Relaxed structures: P63/mmc Zr2N2S(0001) on Pnma MoO3(100)

6 cells of Zr2N2S(0001) on 5 of MoO3(100), with [11-20] along [010]; the film is strained by +3.9% and +2.1% in the plane and −1.9% along its normal. The learned potential PET-MAD placed the film on the substrate, for up to three pairs of terminations. DFT then relaxed up to 6 Å on each side of the interface, with the rest of the substrate held and the rest of the film rigid, and the same atoms of each slab alone.

The interface (30 Mo, 48 N, 90 O, 24 S and 48 Zr atoms), relaxed in r2SCAN+rVV10:
240
Lattice="3.6869 0 0 0 19.5073 0 0 0 60.48" pbc="T T F"
O 0.919 0.112 7.647
O 0.919 4.014 7.647
O 0.919 7.915 7.647
O 0.919 11.816 7.647
O 0.919 15.718 7.647
Mo 0.919 0.282 9.303
Mo 0.919 4.184 9.303
Mo 0.919 8.085 9.303
Mo 0.919 11.987 9.303
Mo 0.919 15.888 9.303
O 0.918 2.015 9.52
O 0.918 5.917 9.52
O 0.918 9.818 9.52
O 0.918 13.72 9.52
O 0.918 17.621 9.52
O 2.762 3.886 9.844
O 2.762 7.788 9.844
O 2.762 11.689 9.844
O 2.762 15.59 9.844
O 2.762 19.492 9.844
O 0.917 0.001 11.681
O 0.917 3.903 11.681
O 0.917 7.804 11.681
O 0.917 11.706 11.681
O 0.917 15.607 11.681
O 2.76 1.88 11.981
O 2.76 5.781 11.981
O 2.76 9.682 11.981
O 2.76 13.584 11.981
O 2.76 17.485 11.981
Mo 2.764 3.609 12.209
Mo 2.764 7.511 12.209
Mo 2.764 11.412 12.209
Mo 2.764 15.313 12.209
Mo 2.764 19.215 12.209
O 2.765 3.767 13.874
O 2.765 7.669 13.874
O 2.765 11.57 13.874
O 2.765 15.472 13.874
O 2.765 19.373 13.874
O 0.922 1.817 14.468
O 0.922 5.718 14.468
O 0.922 9.62 14.468
O 0.922 13.521 14.468
O 0.922 17.422 14.468
Mo 0.922 1.651 16.134
Mo 0.922 5.553 16.134
Mo 0.922 9.454 16.134
Mo 0.922 13.355 16.134
Mo 0.922 17.257 16.134
O 0.922 3.819 16.357
O 0.922 7.721 16.357
O 0.922 11.622 16.357
O 0.922 15.524 16.357
O 0.922 19.425 16.357
O 2.765 1.95 16.665
O 2.765 5.852 16.665
O 2.765 9.753 16.665
O 2.765 13.655 16.665
O 2.765 17.556 16.665
O 0.922 1.951 18.485
O 0.922 5.853 18.485
O 0.922 9.754 18.485
O 0.922 13.655 18.485
O 0.922 17.557 18.485
O 2.765 0.082 18.793
O 2.765 3.984 18.793
O 2.765 7.885 18.793
O 2.765 11.787 18.793
O 2.765 15.688 18.793
Mo 2.765 2.25 19.016
Mo 2.765 6.152 19.016
Mo 2.765 10.053 19.016
Mo 2.765 13.955 19.016
Mo 2.765 17.856 19.016
O 2.765 2.085 20.682
O 2.765 5.986 20.682
O 2.765 9.888 20.682
O 2.765 13.789 20.682
O 2.765 17.691 20.682
O 0.922 0.134 21.276
O 0.922 4.035 21.276
O 0.922 7.937 21.276
O 0.922 11.838 21.276
O 0.922 15.74 21.276
Mo 0.89 0.318 22.933
Mo 0.983 4.21 22.936
Mo 0.878 8.094 22.943
Mo 0.895 11.995 22.943
Mo 0.968 15.925 22.934
O 0.931 2.049 23.134
O 0.939 17.654 23.132
O 0.937 5.95 23.162
O 0.883 9.835 23.172
O 0.922 13.726 23.16
O 2.735 0.027 23.469
O 2.83 3.918 23.468
O 2.716 7.841 23.526
O 2.734 11.71 23.542
O 2.813 15.642 23.478
O 1.041 3.836 25.208
O 1.008 15.682 25.228
O 0.855 19.498 25.216
O 0.83 7.789 25.33
O 0.872 11.713 25.296
O 2.78 1.86 25.578
O 2.79 5.725 25.577
O 2.78 13.735 25.587
O 2.77 17.562 25.592
Mo 2.945 3.631 25.776
Mo 2.704 11.511 25.837
Mo 2.903 15.468 25.776
Mo 2.643 19.324 25.776
Mo 2.629 7.469 25.863
O 2.715 9.748 25.973
O 3.271 3.628 27.464
O 2.371 7.327 27.544
O 2.604 12.04 27.458
O 3.125 15.685 27.472
O 2.423 19.429 27.479
N 0.235 1.145 29.321
N 0.324 13.882 29.291
N 1.827 17.261 29.302
N 1.857 4.439 29.373
N 2.024 10.625 29.413
N 0.256 7.61 29.465
Zr 1.986 -0.001 29.645
Zr 2.126 12.811 29.638
Zr 0.085 16.113 29.596
Zr 0.077 3.308 29.664
Zr 2.035 6.553 29.746
Zr 0.211 9.666 29.912
S 2.008 2.167 31.589
S 0.146 5.403 31.64
S 0.195 11.869 31.641
S 2.029 15.11 31.567
S 0.14 18.404 31.564
S 2.036 8.616 31.722
Zr 0.167 3.209 33.45
Zr 0.169 16.215 33.438
Zr 2.014 19.465 33.441
Zr 2.015 6.456 33.472
Zr 0.176 9.714 33.488
Zr 2.023 12.97 33.454
N 0.169 1.049 33.874
N 2.013 4.295 33.886
N 0.172 7.549 33.901
N 2.02 10.816 33.896
N 0.176 14.067 33.878
N 2.015 17.31 33.869
N 0.172 3.199 35.599
N 2.015 6.451 35.599
N 0.172 9.702 35.599
N 2.015 12.953 35.599
N 0.172 16.204 35.599
N 2.015 19.455 35.599
Zr 0.173 1.042 36.009
Zr 2.017 4.293 36.009
Zr 0.173 7.544 36.009
Zr 2.017 10.796 36.009
Zr 0.173 14.047 36.009
Zr 2.017 17.298 36.009
S 2.016 2.116 37.884
S 0.173 5.367 37.884
S 2.016 8.619 37.884
S 0.173 11.87 37.884
S 2.016 15.121 37.884
S 0.173 18.372 37.884
Zr 0.172 1.045 39.757
Zr 2.016 4.296 39.757
Zr 0.172 7.547 39.757
Zr 2.016 10.798 39.757
Zr 0.172 14.05 39.757
Zr 2.016 17.301 39.757
N 0.172 3.203 40.167
N 2.015 6.454 40.167
N 0.172 9.706 40.167
N 2.015 12.957 40.167
N 0.172 16.208 40.167
N 2.015 19.459 40.167
N 0.173 1.057 41.895
N 2.017 4.308 41.895
N 0.173 7.56 41.895
N 2.017 10.811 41.895
N 0.173 14.062 41.895
N 2.017 17.313 41.895
Zr 0.171 3.215 42.307
Zr 2.015 6.466 42.307
Zr 0.171 9.717 42.307
Zr 2.015 12.969 42.307
Zr 0.171 16.22 42.307
Zr 2.015 19.471 42.307
S 2.016 2.14 44.181
S 0.172 5.391 44.181
S 2.016 8.642 44.181
S 0.172 11.893 44.181
S 2.016 15.145 44.181
S 0.172 18.396 44.181
Zr 0.173 3.211 46.053
Zr 2.016 6.463 46.053
Zr 0.173 9.714 46.053
Zr 2.016 12.965 46.053
Zr 0.173 16.216 46.053
Zr 2.016 19.467 46.053
N 0.173 1.053 46.465
N 2.017 4.304 46.465
N 0.173 7.556 46.465
N 2.017 10.807 46.465
N 0.173 14.058 46.465
N 2.017 17.309 46.465
N 0.172 3.199 48.192
N 2.015 6.451 48.192
N 0.172 9.702 48.192
N 2.015 12.953 48.192
N 0.172 16.204 48.192
N 2.015 19.455 48.192
Zr 0.171 1.042 48.591
Zr 2.015 4.293 48.591
Zr 0.171 7.544 48.591
Zr 2.015 10.796 48.591
Zr 0.171 14.047 48.591
Zr 2.015 17.298 48.591
S 2.016 2.117 50.464
S 0.172 5.368 50.464
S 2.016 8.619 50.464
S 0.172 11.871 50.464
S 2.016 15.122 50.464
S 0.172 18.373 50.464
Zr 0.178 1.045 52.313
Zr 2.021 4.296 52.313
Zr 0.178 7.547 52.313
Zr 2.021 10.798 52.313
Zr 0.178 14.05 52.313
Zr 2.021 17.301 52.313
N 0.177 3.209 52.8
N 2.02 6.46 52.8
N 0.177 9.711 52.8
N 2.02 12.962 52.8
N 0.177 16.214 52.8
N 2.02 19.465 52.8

The strained slab of P63/mmc Zr2N2S(0001) alone (48 N, 24 S and 48 Zr atoms), relaxed in r2SCAN+rVV10:
120
Lattice="3.6869 0 0 0 19.5073 0 0 0 38.4" pbc="T T F"
N 0.179 1.055 7.442
N 2.023 4.306 7.442
N 0.179 7.557 7.442
N 2.023 10.808 7.442
N 0.179 14.06 7.442
N 2.023 17.311 7.442
Zr 0.18 3.23 7.916
Zr 2.024 6.481 7.916
Zr 0.18 9.733 7.916
Zr 2.024 12.984 7.917
Zr 0.181 16.235 7.916
Zr 2.024 19.486 7.916
S 2.021 2.14 9.772
S 0.178 5.391 9.772
S 2.021 8.643 9.772
S 0.178 11.894 9.772
S 2.021 15.145 9.772
S 0.178 18.396 9.772
Zr 0.176 3.212 11.638
Zr 2.02 6.464 11.638
Zr 0.176 9.715 11.638
Zr 2.02 12.966 11.638
Zr 0.176 16.217 11.638
Zr 2.02 19.468 11.638
N 0.176 1.054 12.049
N 2.02 4.305 12.049
N 0.177 7.556 12.049
N 2.02 10.807 12.049
N 0.177 14.058 12.049
N 2.02 17.309 12.049
N 0.175 3.2 13.768
N 2.019 6.452 13.768
N 0.175 9.703 13.768
N 2.019 12.954 13.768
N 0.175 16.205 13.768
N 2.019 19.456 13.768
Zr 0.177 1.043 14.178
Zr 2.021 4.294 14.178
Zr 0.177 7.545 14.178
Zr 2.021 10.797 14.178
Zr 0.177 14.048 14.178
Zr 2.021 17.299 14.178
S 2.02 2.117 16.052
S 0.176 5.369 16.052
S 2.02 8.62 16.052
S 0.176 11.871 16.052
S 2.02 15.122 16.052
S 0.176 18.373 16.052
Zr 0.176 1.046 17.926
Zr 2.019 4.297 17.926
Zr 0.176 7.548 17.926
Zr 2.019 10.799 17.926
Zr 0.176 14.051 17.926
Zr 2.019 17.302 17.926
N 0.176 3.204 18.336
N 2.019 6.455 18.336
N 0.176 9.707 18.336
N 2.019 12.958 18.336
N 0.176 16.209 18.336
N 2.019 19.46 18.336
N 0.177 1.058 20.064
N 2.02 4.309 20.064
N 0.177 7.561 20.064
N 2.02 10.812 20.064
N 0.177 14.063 20.064
N 2.02 17.314 20.064
Zr 0.175 3.216 20.476
Zr 2.019 6.467 20.476
Zr 0.175 9.719 20.476
Zr 2.019 12.97 20.476
Zr 0.175 16.221 20.476
Zr 2.019 19.472 20.476
S 2.019 2.141 22.349
S 0.176 5.392 22.349
S 2.019 8.643 22.349
S 0.176 11.894 22.349
S 2.019 15.146 22.349
S 0.176 18.397 22.349
Zr 0.176 3.212 24.222
Zr 2.02 6.464 24.222
Zr 0.176 9.715 24.222
Zr 2.02 12.966 24.222
Zr 0.176 16.217 24.222
Zr 2.02 19.468 24.222
N 0.177 1.054 24.634
N 2.02 4.305 24.634
N 0.177 7.556 24.634
N 2.02 10.808 24.634
N 0.177 14.059 24.634
N 2.02 17.31 24.634
N 0.175 3.2 26.361
N 2.019 6.452 26.361
N 0.175 9.703 26.361
N 2.019 12.954 26.361
N 0.175 16.205 26.361
N 2.019 19.456 26.361
Zr 0.175 1.043 26.76
Zr 2.018 4.294 26.76
Zr 0.175 7.545 26.76
Zr 2.018 10.797 26.76
Zr 0.175 14.048 26.76
Zr 2.018 17.299 26.76
S 2.02 2.118 28.633
S 0.176 5.369 28.633
S 2.02 8.62 28.633
S 0.176 11.872 28.633
S 2.02 15.123 28.633
S 0.176 18.374 28.633
Zr 0.182 1.046 30.482
Zr 2.025 4.297 30.482
Zr 0.182 7.548 30.482
Zr 2.025 10.799 30.482
Zr 0.182 14.05 30.482
Zr 2.025 17.302 30.482
N 0.18 3.21 30.969
N 2.024 6.461 30.969
N 0.18 9.712 30.969
N 2.024 12.963 30.969
N 0.18 16.215 30.969
N 2.024 19.466 30.969
